Relaxed structures from a DFT study of interstitial O near the interface of amorphous SiO2 on amorphous InGaZnO4 (model 2)

They can include metastable forms and reference structures, such as a clean host or a free molecule. Learned potentials proposed many of the starting structures, and made any amorphous part.

A periodic cell (Ga40In40O301Si70Zn40, charge -2), relaxed in HSE06:
491
Lattice="11 11 0 -11 11 0 0 0 26.7144" pbc="T T T"
In -0.137 20.032 0.006
In -2.74 5.676 0.069
In -0.029 9.031 0.09
O 3.495 9.072 0.059
O 7.002 12.329 0.089
In -2.493 16.79 0.09
O 1.62 17.843 0.087
O -7.488 9.071 0.154
Zn 9.028 12.086 0.19
O -4.101 12.451 0.178
Zn -2.115 12.11 0.271
O -3.833 3.862 0.525
Zn -0.388 14.305 0.547
O -3.684 14.972 0.549
Zn -0.342 3.507 0.626
O -1.073 18.291 0.567
O 6.803 6.893 0.693
O -4.294 6.932 0.774
O 6.733 9.438 0.944
O -4.162 9.515 0.945
Zn 5.825 11.102 0.887
O -1.277 10.544 0.994
Ga 2.53 10.521 1.042
O 9.662 10.461 1.02
Ga -8.527 10.503 1.109
Zn -5.144 11.184 1.1
Zn 2.686 7.574 1.209
O -1.22 7.861 1.39
Zn 0.238 17.128 1.389
Zn 2.811 18.702 1.463
Zn 2.28 13.628 1.649
O -1.562 2.379 1.701
O 3.987 6.277 1.687
O 1.328 20.121 1.711
Zn 2.269 2.577 1.771
O 1.475 9.174 1.791
O -6.851 11.026 1.826
O 4.202 11.015 1.776
O -1.576 13.378 1.774
O 3.998 17.23 1.771
O 0.876 15.09 1.883
O 0.914 4.077 2.03
O 1.604 11.884 2.022
O -2.002 5.323 2.057
O -9.466 11.845 2.113
Zn -0.275 6.506 2.325
In -2.49 9.241 2.317
O -1.88 16.415 2.258
In 8.382 9.447 2.416
Zn -0.507 11.767 2.438
Zn -0.502 0.823 2.467
In 5.807 6.568 2.517
In -3.109 3.428 2.615
In -5.268 6.706 2.657
In -3.039 14.606 2.794
O 1.509 6.823 2.931
O 3.353 14.373 3.001
O 1.296 17.688 2.979
O -7.591 14.331 3.062
In 2.919 5.307 3.229
O -0.985 19.297 3.212
In 2.857 16.339 3.305
O 7.388 7.746 3.362
O -4.368 13.036 3.38
O 6.529 13.111 3.429
O -3.527 7.656 3.492
Ga -6.505 10.216 3.509
Ga 4.564 10.28 3.469
O 8.859 11.104 3.543
O -4.535 15.908 3.533
Ga -1.974 17.764 3.525
Ga 0.862 19.484 3.494
Ga 1.646 8.573 3.62
O -7.5 8.685 3.563
O -2.064 10.828 3.562
O -4.249 5.103 3.684
O 3.525 8.794 3.726
O -4.674 10.235 3.739
Ga -2.508 5.982 3.82
O 6.367 10.272 3.777
In 0.137 14.631 3.79
In 0.123 3.689 3.904
Zn -6.154 13.463 4.002
Zn 4.713 13.466 3.999
Zn 1.92 11.732 4.06
Zn -9.108 11.75 4.169
O 0.25 12.636 4.192
O 0.211 1.71 4.269
O -1.851 4.038 4.384
O 4.382 6.298 4.448
O -0.899 6.645 4.401
Ga -3.66 11.695 4.441
O -7.195 11.638 4.479
O 3.817 11.659 4.456
Ga 7.28 11.794 4.514
O -1.711 14.86 4.5
O 4.419 17.291 4.468
O 0.914 9.994 4.576
O 0.847 21.041 4.586
O 1.561 4.685 5.149
Zn -4.201 8.732 5.11
Zn 6.814 8.719 5.13
Zn -0.885 11.171 5.143
Zn 10.078 11.202 5.147
O 1.538 15.64 5.154
Ga -7.452 7.814 5.332
Ga -5.233 16.179 5.262
O -1.59 17.637 5.319
Ga 5.722 16.171 5.359
Ga 3.726 7.754 5.485
O 1.586 18.778 5.485
O 1.782 7.799 5.552
O -6.387 14.683 5.648
O 4.532 14.705 5.587
O -2.392 12.286 5.7
O 8.599 12.384 5.732
O -6.087 9.074 5.873
O 6.58 6.82 5.987
O 4.977 9.095 5.995
In 0.248 6.364 6.14
O -2.774 9.536 6.112
Ga 2.819 3.668 6.179
O -4.433 6.737 6.195
O 8.233 9.589 6.177
O -4.885 12.025 6.25
O 6.131 11.997 6.243
Ga 2.767 14.628 6.215
O -3.833 15.366 6.349
In 0.273 17.285 6.291
In -1.988 3.275 6.441
O -3.963 4.242 6.433
Ga 1.093 9.473 6.436
O -8.558 12.855 6.41
Ga 1.032 20.489 6.432
In -6.783 11.182 6.514
In 4.227 11.157 6.516
O 2.523 12.801 6.486
In -1.882 14.174 6.482
Ga -2.839 16.987 6.631
O -0.009 0.019 6.915
O 0.02 10.966 6.899
O 3.78 17.831 6.995
O -1.471 5.327 7.104
O 3.949 6.765 7.085
O -8.361 9.892 7.242
Zn -4.808 13.843 7.231
Ga -3.291 5.827 7.35
O 2.649 9.936 7.3
Zn 7.852 11.343 7.319
Zn -3.239 11.407 7.306
Zn 6.167 13.696 7.296
Ga 0.9 1.51 7.428
O -0.134 3.031 7.424
Zn -5.587 7.823 7.414
O -0.16 8.336 7.426
O -0.006 13.934 7.439
O -1.295 16.141 7.35
Zn 5.638 7.695 7.49
Ga 0.97 12.406 7.477
O -0.16 19.364 7.522
Ga -1.985 8.848 7.566
Ga -2.011 19.754 7.604
O 2.772 4.188 7.933
O 2.816 15.162 7.962
O -2.986 13.295 8.127
O 1.043 6.138 8.19
O 8.023 13.246 8.177
O -2.866 18.181 8.163
O 1.084 17.131 8.31
Ga 2.967 6.01 8.399
O -2.772 7.4 8.376
Ga 2.969 17.009 8.389
Zn -0.016 4.537 8.643
O -6.627 11.586 8.604
O 4.431 11.623 8.616
Zn 0.085 15.427 8.72
O 8.34 10.008 8.846
O -2.664 10.134 8.769
Zn -7.697 13.545 8.868
Zn 3.278 13.497 8.925
O 5.437 8.713 9.05
O -5.597 8.765 9.025
O -5.686 14.061 8.954
O 5.39 14.105 9.008
O -3.803 5.252 9.089
O -9.365 12.48 9.122
Ga 0.623 7.845 9.221
In -7.489 9.713 9.154
In 3.586 9.693 9.151
O 1.608 12.412 9.208
Ga 0.625 18.859 9.28
O -3.682 15.765 9.502
O 2.542 7.758 9.573
O 2.547 18.81 9.638
Ga -2.345 17.087 9.696
Ga -2.4 2.701 9.836
O 4.199 5.795 9.834
Ga -2.291 6.188 9.831
Ga -2.597 13.995 9.788
O 4.201 16.841 9.797
Ga 5.643 15.684 9.922
O 0.414 9.589 10.032
Zn -1.22 10.676 9.977
Ga -5.422 15.556 10.042
Zn 9.784 10.541 10.066
O 0.474 20.592 10.144
O -1.071 1.484 10.211
O -1.509 4.384 10.152
O -1.224 12.617 10.249
O -1.342 15.43 10.183
O -0.827 18.188 10.167
O -0.671 7.06 10.257
In -3.981 8.974 10.265
In 6.962 8.959 10.376
In -5.754 12.33 10.382
In 5.321 12.389 10.385
Ga 0.652 1.99 10.553
Ga 0.534 13.011 10.559
O 1.025 3.792 10.904
O -7.272 13.697 10.86
O 3.754 13.655 10.887
O 1.077 14.769 10.915
O 3.446 10.535 11.039
Ga 3.664 7.097 11.149
O -7.51 10.589 11.063
O -3.761 13.237 11.095
O 7.352 13.166 11.129
O -3.197 18.098 11.101
O -3.131 7.158 11.177
Ga 3.677 18.109 11.161
O -4.884 10.655 11.31
O 6.056 10.672 11.314
O -2.284 9.766 11.491
O 8.659 9.737 11.584
Ga 2.723 3.907 11.693
In 1.527 10.126 11.695
Ga 2.758 14.882 11.704
In -9.412 10.136 11.797
O 5.933 15.776 11.751
Zn -0.429 4.692 11.934
O -5.697 7.881 11.857
O 5.264 7.9 11.892
O -5.314 15.735 11.93
Zn -0.402 15.693 11.924
O 0.906 1.118 12.134
O 0.844 12.092 12.121
O 2.915 5.697 12.235
In -1.357 7.983 12.221
O 3.007 16.674 12.234
In -1.394 18.929 12.17
O 2.667 8.269 12.299
In -3.272 11.509 12.306
O -8.257 8.296 12.363
In 7.583 11.408 12.47
In -6.548 9.673 12.712
Zn -4.197 14.391 12.733
Zn 6.918 14.415 12.683
In -4.342 17.414 12.736
In -4.322 6.45 12.763
In 4.333 9.671 12.757
O -0.212 17.355 12.79
O -0.273 6.328 12.865
Zn 1.433 7.031 13.169
Zn 1.419 18.156 13.238
O 0.274 9.093 13.269
O 0.311 20.056 13.355
O 2.636 3.433 13.471
O -4.758 12.749 13.505
O 6.187 12.864 13.513
O 2.602 14.437 13.485
O -0.638 3.441 13.634
O -2.91 4.717 13.581
O -0.681 14.461 13.615
O -2.965 15.705 13.562
O -2.855 7.598 13.825
O 2.422 10.503 13.779
O -8.613 10.578 13.834
O -2.861 18.559 13.809
In 1.003 2.105 13.917
O 8.898 11.646 13.923
O -2.039 11.696 13.855
In 0.937 13.118 13.882
In 3.519 5.115 14.226
O 5.567 10.504 14.169
O -5.501 10.426 14.268
In 3.444 16.137 14.259
O -5.724 6.239 14.418
O 5.285 6.267 14.428
Si -9.881 9.891 14.522
Si 1.119 9.86 14.451
Si -1.807 4.063 14.596
Si -1.854 15.071 14.58
Si -5.372 11.944 14.77
Si 5.591 12.008 14.755
O 0.16 11.063 14.999
O 2.198 6.502 15.067
Si -1.48 10.972 15.14
O -10.878 11.074 15.051
O 2.168 17.55 15.107
Si 9.491 10.925 15.196
O -6.787 12.605 15.226
O 4.132 12.553 15.209
Si -2.849 19.065 15.343
Si -2.821 8.097 15.358
O 9.028 9.403 15.385
O -2.022 9.482 15.357
O -2.656 2.977 15.454
O -2.706 14.012 15.473
O 4.016 8.272 15.629
Si -5.687 7.234 15.728
Si 5.296 7.286 15.714
O -6.947 8.243 15.665
O 1.422 8.903 15.713
O 1.611 13.468 15.732
O -1.138 15.987 15.739
O 1.687 2.472 15.761
O -1.122 4.972 15.776
O -4.372 8.118 15.845
O 6.591 8.208 15.781
O 1.473 19.967 15.797
Si 2.515 7.772 16.03
O -4.392 12.091 16.07
O 6.553 12.165 16.064
Si 3.142 13.429 16.108
Si -7.78 13.463 16.133
O 3.859 14.997 16.146
Si 2.542 18.805 16.082
O 3.905 4.045 16.161
O -2.091 7.213 16.478
O -1.803 11.771 16.5
Si -3.021 12.822 16.511
Si 7.962 12.825 16.507
O -2.252 18.129 16.5
O 9.113 11.7 16.555
O -5.902 6.205 16.962
O 5.103 6.284 16.974
Si -1.594 5.814 17.074
Si -1.573 16.797 17.071
Si 4.71 4.785 17.418
Si 4.638 15.734 17.419
O 2.526 7.508 17.612
O 3.164 12.942 17.637
O -7.734 13.006 17.671
O 2.571 18.535 17.659
O -4.982 14.959 17.765
O -2.784 5.066 17.873
O 5.901 14.88 17.862
O -3.05 13.363 18.034
O 7.954 13.418 18.009
O -2.605 15.98 18.007
O -0.376 17.232 18.076
O -0.458 6.14 18.18
O 0.748 11.749 18.383
O -10.136 11.796 18.367
Si -3.61 3.835 18.499
Si -3.563 14.801 18.531
O 3.621 15.822 18.642
O 3.765 4.812 18.7
Si 2.011 12.752 18.741
Si -8.881 12.787 18.774
Si 2.583 7.904 19.175
O -1.121 9.739 19.249
O 1.383 14.164 19.205
Si 2.617 18.907 19.227
O -1.01 20.783 19.158
O 1.48 3.182 19.279
O 2.986 9.444 19.429
Si -0.052 0.07 19.501
O -7.948 9.432 19.51
Si -0.142 11.025 19.541
Si -0.129 6.526 19.722
Si -0.116 17.549 19.651
O 1.147 7.505 19.773
O 1.173 18.503 19.801
O -8.006 12.073 19.937
O 2.89 12.072 19.922
O 3.674 7.05 19.985
O 3.682 18.011 20.027
O -3.618 3.903 20.105
O -3.698 14.836 20.132
Si 3.775 16.415 20.147
O -1.009 1.154 20.249
Si 3.859 5.469 20.183
O -1.087 12.108 20.306
O -1.286 18.441 20.342
O 0.095 16.125 20.414
O 0.161 5.13 20.507
O -1.284 7.411 20.455
Si -8.373 10.623 20.532
Si 2.565 10.602 20.491
Si -1.654 20.011 20.477
Si -1.697 8.971 20.603
O 0.97 10.503 20.611
O -9.972 10.554 20.606
Si 1.222 14.968 20.599
Si 1.312 3.993 20.668
O 7.747 9.083 20.772
O 5.208 16.142 20.755
O 5.288 5.304 20.851
O 2.692 4.763 21.038
O -3.286 9.02 20.972
O 2.601 15.725 20.999
Si -4.479 15.444 21.419
Si 6.496 15.417 21.359
O 9.845 9.999 21.713
O 7.792 11.56 21.689
Si 9.416 11.606 21.671
O 0.944 13.837 21.715
O 1.034 2.88 21.802
O -1.171 9.982 21.813
Si -1.621 11.584 21.752
O 3.225 10.503 21.93
O -3.238 11.513 21.854
Si 7.266 10.033 22.027
O -7.757 10.542 21.99
O 5.677 9.822 22.097
O -3.706 5.481 22.237
Si -3.74 9.991 22.227
O 5.961 14.163 22.217
O -5.328 9.85 22.337
O -5.112 14.246 22.295
O -3.533 16.412 22.26
O -0.959 1.51 22.846
Si 4.483 10.528 22.916
O -1.003 12.54 22.886
Si -6.56 10.606 23.05
Si 0.441 13.243 23.124
Si 0.445 2.263 23.166
O 5.061 11.971 23.335
O -2.209 18.483 23.312
O -1.451 4.996 23.408
O -2.247 7.404 23.377
O -6.047 12.081 23.446
O -1.229 16.13 23.409
Si -2.807 5.886 23.517
O 7.847 9.814 23.523
Si -2.645 16.93 23.516
Si 5.409 13.516 23.566
O -3.119 9.748 23.712
Si -5.655 13.627 23.669
O 1.329 12.154 23.947
O -9.633 12.238 24.026
O 4.004 14.159 24.099
O 0.369 3.464 24.218
O -7.032 14.332 24.209
O 0.514 14.456 24.16
O 0.879 5.976 24.302
O 3.981 9.807 24.252
Si -2.166 19.773 24.296
Si -2.133 8.652 24.404
O -7.118 9.875 24.362
O 1.094 16.948 24.41
Si -0.299 4.884 24.508
Si -0.117 15.881 24.525
O 6.527 13.772 24.72
O 3.158 7.325 24.758
O -0.682 9.111 24.849
O -4.521 13.865 24.803
O -0.73 20.295 24.755
O -3.542 5.637 24.899
O -3.329 16.688 24.917
O 3.325 18.303 24.861
Si 3.99 8.605 25.321
Si 2.017 6.356 25.389
Si -6.973 8.662 25.409
O 5.539 8.207 25.484
O -5.381 8.401 25.505
Si 2.274 17.236 25.483
Si 1.147 12.188 25.576
Si 3.517 14.323 25.627
Si 1.21 1.276 25.656
Si 3.475 3.528 25.736
O 8.075 8.436 25.691
O -2.829 8.18 25.816
O 3.008 15.816 25.844
O 2.74 4.954 25.892
O -0.865 4.893 26.043
O -0.694 15.772 26.043
O -0.283 12.717 26.095
O -0.215 1.815 26.199
O 1.507 10.746 26.191
O -9.471 10.813 26.236
O 2.334 13.284 26.154
O -8.618 13.372 26.257
Si 6.387 13.779 26.34
Si -4.611 13.958 26.433
Si 6.74 8.249 26.537
O 1.294 7.128 26.603
Si -4.233 8.288 26.599
O 4.766 13.898 26.603
O -6.228 14.247 26.7
